Relaxed structures: I41/amd WB(001) on Pmmm KAuO2(001)

9 cells of WB(001) on 8 of KAuO2(001), with [010] along [110]; the film is strained by −0.5% and −2.5% in the plane and +1.5% along its normal. The learned potential PET-MAD placed the film on the substrate, for up to three pairs of terminations. DFT then relaxed up to 6 Å on each side of the interface, with the rest of the substrate held and the rest of the film rigid, and the same atoms of each slab alone.

The interface (32 Au, 54 B, 32 K, 64 O and 54 W atoms), relaxed in r2SCAN+rVV10:
236
Lattice="-6.0499 -7.0389 0 9.0749 -3.5194 0 0 0 50.4" pbc="T T F"
K -0.008 -7.035 6.747
K 6.042 -7.035 6.747
K 3.017 -3.516 6.747
K 9.067 -3.516 6.747
O 1.508 -8.793 7.97
O 4.532 -8.796 7.971
O -1.517 -5.273 7.97
O 1.508 -5.277 7.971
O 4.533 -5.273 7.97
O 7.557 -5.277 7.971
O 1.508 -1.754 7.97
O 4.533 -1.757 7.971
Au -0.004 -8.849 9.298
Au 3.021 -8.74 9.298
Au -3.029 -5.329 9.298
Au 3.021 -5.329 9.298
Au -0.004 -5.22 9.298
Au 6.045 -5.22 9.298
Au -0.004 -1.81 9.298
Au 3.021 -1.701 9.298
O 1.508 -8.798 10.63
O 4.533 -8.798 10.63
O -1.517 -5.279 10.63
O 1.508 -5.278 10.63
O 4.533 -5.279 10.63
O 7.558 -5.278 10.63
O 1.508 -1.759 10.63
O 4.533 -1.759 10.63
K -3.025 -7.039 12.201
K 0 -7.039 12.201
K 3.025 -7.039 12.201
K -3.025 -3.519 12.201
K 0 -3.519 12.201
K 3.025 -3.519 12.201
K 6.05 -3.519 12.201
K 0 0 12.201
O 1.512 -8.799 13.769
O -4.537 -5.279 13.769
O -1.512 -5.279 13.769
O 1.512 -5.279 13.769
O 4.537 -5.279 13.769
O -1.512 -1.76 13.769
O 1.512 -1.76 13.769
O 4.537 -1.76 13.769
Au 0 -8.799 15.104
Au 3.025 -8.799 15.104
Au -3.025 -5.279 15.104
Au 0 -5.279 15.104
Au 3.025 -5.279 15.104
Au 6.05 -5.279 15.104
Au 0 -1.76 15.104
Au 3.025 -1.76 15.104
O 1.512 -8.799 16.439
O -4.537 -5.279 16.439
O -1.512 -5.279 16.439
O 1.512 -5.279 16.439
O 4.537 -5.279 16.439
O -1.512 -1.76 16.439
O 1.512 -1.76 16.439
O 4.537 -1.76 16.439
K -3.025 -7.039 18.007
K 0 -7.039 18.007
K 3.025 -7.039 18.007
K -3.025 -3.519 18.007
K 0 -3.519 18.007
K 3.025 -3.519 18.007
K 6.05 -3.519 18.007
K 0 0 18.007
O 1.512 -8.799 19.575
O -4.537 -5.279 19.575
O -1.512 -5.279 19.575
O 1.512 -5.279 19.575
O 4.537 -5.279 19.575
O -1.512 -1.76 19.575
O 1.512 -1.76 19.575
O 4.537 -1.76 19.575
Au 0 -8.799 20.91
Au 3.025 -8.799 20.91
Au -3.025 -5.279 20.91
Au 0 -5.279 20.91
Au 3.025 -5.279 20.91
Au 6.05 -5.279 20.91
Au 0 -1.76 20.91
Au 3.025 -1.76 20.91
O 1.512 -8.799 22.245
O -4.537 -5.279 22.245
O -1.512 -5.279 22.245
O 1.512 -5.279 22.245
O 4.537 -5.279 22.245
O -1.512 -1.76 22.245
O 1.512 -1.76 22.245
O 4.537 -1.76 22.245
K -3.025 -7.039 23.813
K 0 -7.039 23.813
K 3.025 -7.039 23.813
K -3.025 -3.519 23.813
K 0 -3.519 23.813
K 3.025 -3.519 23.813
K 6.05 -3.519 23.813
K 0 0 23.813
O 1.512 -8.8 25.368
O -4.538 -5.279 25.368
O -1.514 -5.279 25.369
O 1.51 -5.28 25.369
O 4.535 -5.278 25.367
O 7.559 -5.278 25.365
O 1.511 -1.76 25.363
O 4.538 -1.763 25.365
Au -0.001 -8.768 26.694
Au 3.024 -8.835 26.694
Au -0.002 -5.315 26.696
Au 6.048 -5.313 26.693
Au -3.026 -5.245 26.695
Au 3.023 -5.244 26.694
Au 3.024 -1.798 26.689
Au -0.002 -1.725 26.689
O 1.511 -8.802 28.001
O -4.539 -5.281 28.002
O -1.514 -5.281 28.005
O 1.511 -5.281 28.002
O 4.536 -5.278 28.001
O -1.513 -1.76 27.998
O 1.511 -1.762 27.995
O 4.535 -1.766 27.999
K -3.034 -7.048 29.314
K 3.025 -7.041 29.318
K 0.008 -3.515 29.317
K 6.048 -3.523 29.331
B -0.119 -8.549 32.339
B 4.249 -8.154 32.341
B 1.901 -6.196 32.35
B 6.271 -5.801 32.341
B 3.919 -3.854 32.346
B 1.562 -1.895 32.328
B -2.47 -6.588 32.368
B -0.455 -4.243 32.365
B 8.28 -3.46 32.352
W 2.064 -8.351 32.83
W -4.662 -6.783 32.828
W -0.286 -6.395 32.819
W 4.087 -6 32.832
W -2.638 -4.435 32.82
W 1.736 -4.047 32.826
W 6.1 -3.656 32.848
W -0.622 -2.088 32.831
W 3.746 -1.704 32.826
W -0.119 -8.541 34.659
W 4.252 -8.153 34.657
W -2.47 -6.588 34.661
W 1.898 -6.197 34.658
W 6.269 -5.809 34.661
W -0.454 -4.243 34.661
W 3.914 -3.851 34.662
W 8.286 -3.46 34.665
W 1.563 -1.896 34.654
B 2.067 -8.347 35.34
B -4.654 -6.784 35.339
B -0.286 -6.392 35.339
B 4.083 -6.003 35.34
B -2.639 -4.439 35.339
B 1.73 -4.047 35.338
B 6.1 -3.655 35.342
B -0.621 -2.092 35.34
B 3.747 -1.7 35.339
B 3.244 -9.325 36.398
B -3.479 -7.762 36.396
B 0.89 -7.37 36.397
B 5.259 -6.981 36.397
B -1.462 -5.416 36.398
B 2.906 -5.025 36.397
B 7.277 -4.634 36.399
B 0.554 -3.069 36.396
B 4.923 -2.677 36.398
W 1.058 -9.521 37.113
W -1.295 -7.566 37.114
W 3.075 -7.175 37.112
W -3.647 -5.611 37.113
W 0.723 -5.22 37.113
W 5.091 -4.829 37.112
W -1.63 -3.265 37.114
W 2.738 -2.873 37.112
W 0.387 -0.919 37.113
W 3.243 -9.326 38.905
W -3.479 -7.762 38.905
W 0.89 -7.371 38.905
W 5.26 -6.98 38.905
W -1.462 -5.416 38.905
W 2.907 -5.024 38.905
W 7.276 -4.633 38.905
W 0.554 -3.069 38.905
W 4.923 -2.678 38.905
B 1.059 -9.521 39.613
B -1.294 -7.565 39.613
B 3.075 -7.174 39.613
B -3.647 -5.61 39.613
B 0.723 -5.219 39.613
B 5.092 -4.828 39.613
B -1.63 -3.264 39.613
B 2.739 -2.873 39.613
B 0.386 -0.917 39.613
B 2.066 -8.348 40.698
B -4.656 -6.784 40.698
B -0.286 -6.393 40.698
B 4.083 -6.001 40.698
B -2.639 -4.437 40.698
B 1.73 -4.046 40.698
B 6.1 -3.655 40.698
B -0.623 -2.091 40.698
B 3.747 -1.7 40.698
W -0.117 -8.544 41.349
W 4.252 -8.153 41.349
W -2.47 -6.589 41.349
W 1.899 -6.198 41.349
W 6.269 -5.807 41.349
W -0.453 -4.243 41.349
W 3.916 -3.852 41.349
W 8.285 -3.46 41.349
W 1.563 -1.896 41.349
W 2.067 -8.347 43.191
W -4.655 -6.783 43.191
W -0.286 -6.392 43.191
W 4.083 -6.001 43.191
W -2.639 -4.437 43.191
W 1.731 -4.046 43.191
W 6.1 -3.655 43.191
W -0.622 -2.09 43.191
W 3.747 -1.699 43.191
B -0.119 -8.543 43.686
B 4.25 -8.152 43.686
B -2.472 -6.588 43.686
B 1.898 -6.197 43.686
B 6.267 -5.806 43.686
B -0.455 -4.241 43.686
B 3.914 -3.85 43.686
B 8.284 -3.459 43.686
B 1.562 -1.895 43.686

The strained slab of I41/amd WB(001) alone (54 B and 54 W atoms), relaxed in r2SCAN+rVV10:
108
Lattice="-6.0499 -7.0389 0 9.0749 -3.5194 0 0 0 25.6" pbc="T T F"
B -0.117 -8.546 7.144
B 4.252 -8.155 7.144
B -2.47 -6.591 7.144
B 1.899 -6.2 7.144
B 6.269 -5.809 7.144
B -0.453 -4.245 7.144
B 3.916 -3.854 7.144
B 8.286 -3.463 7.144
B 1.563 -1.899 7.144
W 2.068 -8.351 7.615
W -4.654 -6.787 7.615
W -0.285 -6.396 7.615
W 4.084 -6.005 7.615
W -2.638 -4.44 7.615
W 1.731 -4.049 7.615
W 6.101 -3.658 7.615
W -0.621 -2.094 7.615
W 3.748 -1.703 7.615
W -0.117 -8.546 9.45
W 4.252 -8.155 9.45
W -2.47 -6.591 9.45
W 1.9 -6.2 9.45
W 6.269 -5.809 9.45
W -0.453 -4.245 9.45
W 3.916 -3.854 9.45
W 8.286 -3.463 9.45
W 1.564 -1.899 9.45
B 2.068 -8.351 10.134
B -4.654 -6.787 10.134
B -0.285 -6.396 10.134
B 4.084 -6.005 10.134
B -2.638 -4.44 10.134
B 1.732 -4.049 10.134
B 6.101 -3.658 10.134
B -0.621 -2.094 10.134
B 3.748 -1.703 10.134
B 3.244 -9.329 11.189
B -3.478 -7.764 11.189
B 0.891 -7.373 11.189
B 5.261 -6.982 11.189
B -1.461 -5.418 11.189
B 2.908 -5.027 11.189
B 7.277 -4.636 11.189
B 0.555 -3.072 11.189
B 4.925 -2.681 11.189
W 1.059 -9.524 11.904
W -1.293 -7.569 11.904
W 3.076 -7.178 11.904
W -3.646 -5.614 11.904
W 0.723 -5.223 11.904
W 5.093 -4.832 11.904
W -1.629 -3.267 11.904
W 2.74 -2.876 11.904
W 0.387 -0.921 11.904
W 3.244 -9.329 13.697
W -3.478 -7.765 13.697
W 0.891 -7.374 13.697
W 5.261 -6.983 13.697
W -1.461 -5.418 13.697
W 2.908 -5.027 13.697
W 7.277 -4.636 13.697
W 0.555 -3.072 13.697
W 4.925 -2.681 13.697
B 1.06 -9.523 14.405
B -1.293 -7.568 14.405
B 3.076 -7.177 14.405
B -3.646 -5.613 14.405
B 0.724 -5.222 14.405
B 5.093 -4.831 14.405
B -1.629 -3.267 14.405
B 2.74 -2.875 14.405
B 0.388 -0.92 14.405
B 2.067 -8.351 15.489
B -4.655 -6.786 15.489
B -0.285 -6.395 15.489
B 4.084 -6.004 15.489
B -2.638 -4.44 15.489
B 1.731 -4.049 15.489
B 6.101 -3.658 15.489
B -0.621 -2.094 15.489
B 3.748 -1.703 15.489
W -0.116 -8.547 16.141
W 4.253 -8.156 16.141
W -2.469 -6.592 16.141
W 1.9 -6.201 16.141
W 6.27 -5.81 16.141
W -0.452 -4.245 16.141
W 3.917 -3.854 16.141
W 8.287 -3.463 16.141
W 1.564 -1.899 16.141
W 2.068 -8.35 17.982
W -4.654 -6.786 17.982
W -0.285 -6.395 17.982
W 4.084 -6.004 17.982
W -2.638 -4.439 17.982
W 1.732 -4.048 17.982
W 6.101 -3.657 17.982
W -0.621 -2.093 17.982
W 3.748 -1.702 17.982
B -0.118 -8.546 18.477
B 4.252 -8.155 18.477
B -2.471 -6.591 18.477
B 1.899 -6.199 18.477
B 6.268 -5.808 18.477
B -0.454 -4.244 18.477
B 3.915 -3.853 18.477
B 8.285 -3.462 18.477
B 1.563 -1.898 18.477
